Relaxed surfaces of SrAl12Sb6Se10 (I-43m)

Miller indices refer to the conventional cell with roughly a = 11.8 Å. A slab's termination, or an adsorbate's site, needn't be the most stable one. Unless it was free, the lattice is the bulk crystal's, which may come from another functional.

A (110) slab (24 Al, 12 Sb, 20 Se and 2 Sr atoms), relaxed in r2SCAN+rVV10 with the first 26 atoms held:
58
Lattice="10.216 0 0 -3.4053 9.6317 0 0 0 30.1156" pbc="T T F"
Sb 5.108 0 11.871
Sb -1.703 4.816 11.871
Al 7.756 0.036 12.045
Al -2.552 7.325 12.045
Se 5.193 7.344 12.079
Se 8.499 1.214 13.939
Se -1.689 8.418 13.939
Al 7.756 3.443 14.012
Sb 5.108 3.612 13.956
Sb 1.703 6.02 13.956
Al 0.66 8.46 14.012
Al 4.351 6.153 14.074
Sr 0 0 16.041
Se 4.852 0 16.041
Al 4.066 2.343 16.041
Se 1.717 2.428 16.041
Se -1.617 4.575 16.041
Al 0.854 4.614 16.041
Se 5.094 7.204 16.041
Al 4.351 6.153 18.008
Se 8.499 1.214 18.144
Al 7.756 3.443 18.07
Sb 5.108 3.612 18.127
Sb 1.703 6.02 18.127
Se -1.689 8.418 18.144
Al 0.66 8.46 18.07
Se 5.129 7.254 7.255
Se 1.593 2.253 7.378
Sr 3.26 4.61 7.702
Se 8.046 4.729 7.681
Se 1.776 9.162 7.681
Al 7.215 6.798 8.256
Al 4.004 9.068 8.256
Al 1.045 1.478 9.433
Al 7.451 3.642 9.714
Al 0.95 8.239 9.714
Sb 8.587 1.208 9.783
Sb -1.723 8.499 9.783
Se 5.088 3.72 9.865
Se 1.811 6.037 9.865
Se 1.762 2.492 11.621
Al 4.222 2.51 11.7
Al 0.959 4.817 11.7
Se 5.194 7.345 19.992
Al 7.816 0.051 20.109
Al -2.558 7.386 20.109
Sb 5.135 0.028 20.179
Se 1.829 2.587 20.246
Sb -1.685 4.851 20.179
Al 4.289 2.547 20.434
Al 0.972 4.892 20.434
Al 0.727 1.028 21.696
Al 7.299 3.204 21.802
Al 0.587 7.949 21.802
Se 5.086 3.632 22.359
Se 1.729 6.006 22.359
Sb 8.469 0.994 22.54
Sb -1.886 8.315 22.54

A (110) slab (24 Al, 12 Sb, 20 Se and 2 Sr atoms), relaxed in r2SCAN+rVV10 with the first 22 atoms held:
58
Lattice="10.216 0 0 -3.4053 9.6317 0 0 0 32.0826" pbc="T T F"
Al 0.946 1.337 13.838
Al 7.471 3.645 13.9
Al 0.946 8.259 13.9
Sb 8.513 1.204 13.956
Se 5.122 3.602 13.973
Se 1.689 6.03 13.973
Sb -1.703 8.428 13.956
Se 1.788 2.528 15.833
Al 4.259 2.509 15.867
Al 0.946 4.852 15.867
Sb 5.108 0 16.041
Sb -1.703 4.816 16.041
Al 7.756 0.036 16.216
Al -2.552 7.325 16.216
Se 5.193 7.344 16.25
Se 8.499 1.214 18.109
Sb 5.108 3.612 18.127
Sb 1.703 6.02 18.127
Se -1.689 8.418 18.109
Al 7.756 3.443 18.183
Al 4.351 6.153 18.245
Al 0.66 8.46 18.183
Sb -1.834 5.65 8.106
Se 1.686 2.793 8.261
Al 0.657 5.031 8.725
Sb 8.121 1.176 9.448
Al 3.839 1.796 9.412
Se 2.119 6.753 9.352
Se 5.067 3.82 9.461
Sb -1.801 8.135 9.69
Al 0.495 1.216 9.765
Al 7.458 3.74 9.882
Al 0.785 8.769 9.921
Se 1.784 2.082 11.661
Sr 3.343 4.874 11.742
Al 4.28 9.564 11.764
Al 7.408 7.146 11.928
Se 8.239 4.834 11.954
Se 5.06 7.318 11.988
Se 1.807 9.514 12.031
Se 4.833 0.019 20.128
Se 1.654 2.503 20.095
Se -1.598 4.699 20.052
Al 4.002 2.33 20.155
Sr 10.154 0.058 20.341
Al 0.874 4.748 20.319
Se 5.189 6.898 20.421
Al 7.596 3.953 22.162
Al 0.647 8.556 22.2
Al 3.901 6.032 22.317
Sb 5.01 3.32 22.393
Sb 1.311 5.991 22.635
Se -1.744 8.636 22.622
Se 8.93 1.937 22.731
Al 7.245 6.612 22.67
Al 7.467 0.216 23.357
Se 5.091 7.609 23.822
Sb 4.976 0.834 23.977

A (110) slab (36 Al, 18 Sb, 30 Se and 3 Sr atoms), relaxed in r2SCAN+rVV10 with the first 37 atoms held:
87
Lattice="10.216 0 0 -3.4053 9.6317 0 0 0 38.4569" pbc="T T F"
Al 4.351 6.153 14.074
Sr 0 0 16.041
Se 4.852 0 16.041
Al 4.066 2.343 16.041
Se 1.717 2.428 16.041
Se -1.617 4.575 16.041
Al 0.854 4.614 16.041
Se 5.094 7.204 16.041
Al 4.351 6.153 18.008
Se 8.499 1.214 18.144
Al 7.756 3.443 18.07
Sb 5.108 3.612 18.127
Sb 1.703 6.02 18.127
Se -1.689 8.418 18.144
Al 0.66 8.46 18.07
Al 7.756 0.036 20.037
Al -2.552 7.325 20.037
Se 5.193 7.344 20.003
Sb 5.108 0 20.212
Sb -1.703 4.816 20.212
Se 1.788 2.528 20.421
Al 4.259 2.509 20.387
Al 0.946 4.852 20.387
Sb 8.513 1.204 22.297
Se 5.122 3.602 22.28
Se 1.689 6.03 22.28
Sb -1.703 8.428 22.297
Al 0.946 1.337 22.416
Al 7.471 3.645 22.354
Al 0.946 8.259 22.354
Se 1.689 2.388 24.383
Sr 3.405 4.816 24.383
Se 8.258 4.816 24.383
Se 5.122 7.244 24.383
Al 7.471 7.159 24.383
Se 1.788 9.391 24.383
Al 4.259 9.43 24.383
Se 5.146 7.277 7.231
Se 1.606 2.271 7.375
Sr 3.273 4.629 7.689
Se 8.04 4.734 7.669
Se 1.783 9.159 7.669
Al 7.218 6.805 8.253
Al 4.01 9.073 8.253
Al 1.053 1.489 9.425
Al 7.447 3.64 9.698
Al 0.949 8.234 9.698
Sb 8.594 1.213 9.778
Sb -1.721 8.507 9.778
Se 5.086 3.733 9.861
Se 1.824 6.04 9.861
Se 1.762 2.492 11.622
Al 4.219 2.517 11.693
Al 0.967 4.816 11.693
Sb 5.089 0.004 11.853
Sb -1.692 4.799 11.853
Al 7.752 0.062 12.045
Al -2.525 7.33 12.045
Se 5.212 7.37 12.093
Se 8.47 1.215 13.958
Al 7.756 3.457 14.009
Sb 5.104 3.611 13.951
Sb 1.703 6.016 13.951
Se -1.677 8.39 13.958
Al 0.674 8.465 14.009
Al 0.943 1.334 26.351
Al 7.441 3.652 26.384
Al 0.963 8.233 26.384
Sb 8.5 1.214 26.474
Se 5.088 3.594 26.547
Se 1.692 5.995 26.547
Sb -1.689 8.418 26.474
Se 1.768 2.5 28.358
Sb 5.118 0.005 28.511
Al 4.232 2.534 28.5
Sb -1.701 4.827 28.511
Al 0.978 4.835 28.5
Se 5.23 7.396 28.601
Al 7.771 0.07 28.78
Al -2.524 7.35 28.78
Al 4.118 5.824 30.037
Al 7.373 3.122 30.146
Al 0.486 7.992 30.146
Se 8.524 1.183 30.706
Se -1.726 8.431 30.706
Sb 4.911 3.489 30.915
Sb 1.653 5.793 30.915
